Relaxed surfaces of TlBrO (Pmmn)

Miller indices refer to the conventional cell with roughly a = 3.8 Å, b = 4.3 Å, c = 9.4 Å. A slab's termination, or an adsorbate's site, needn't be the most stable one. Unless it was free, the lattice is the bulk crystal's, which may come from another functional.

A (001) slab (4 Br, 4 O and 4 Tl atoms), relaxed in r2SCAN+rVV10:
12
Lattice="3.7627 0 0 0 4.0998 0 0 0 29.0542" pbc="T T F"
Br 2.822 1.025 7.03
Tl 0.941 1.025 9.019
O 0.941 3.075 9.79
O 2.822 1.025 10.439
Tl 2.822 3.075 11.21
Br 0.941 3.075 13.198
Br 2.822 1.025 15.856
Tl 0.941 1.025 17.844
O 0.941 3.075 18.615
O 2.822 1.025 19.265
Tl 2.822 3.075 20.036
Br 0.941 3.075 22.024

A (001) slab (6 Br, 6 O and 6 Tl atoms), relaxed in r2SCAN+rVV10 with the first 6 atoms held:
18
Lattice="3.7627 0 0 0 4.0998 0 0 0 37.6523" pbc="T T F"
Br 2.822 1.025 15.798
Tl 0.941 1.025 17.754
O 0.941 3.075 18.501
O 2.822 1.025 19.151
Tl 2.822 3.075 19.898
Br 0.941 3.075 21.854
Br 2.822 1.025 7.03
Tl 0.941 1.025 9.019
O 0.941 3.075 9.79
O 2.822 1.025 10.439
Tl 2.822 3.075 11.21
Br 0.941 3.075 13.198
Br 2.822 1.025 24.454
Tl 0.941 1.025 26.443
O 0.941 3.075 27.213
O 2.822 1.025 27.863
Tl 2.822 3.075 28.634
Br 0.941 3.075 30.623
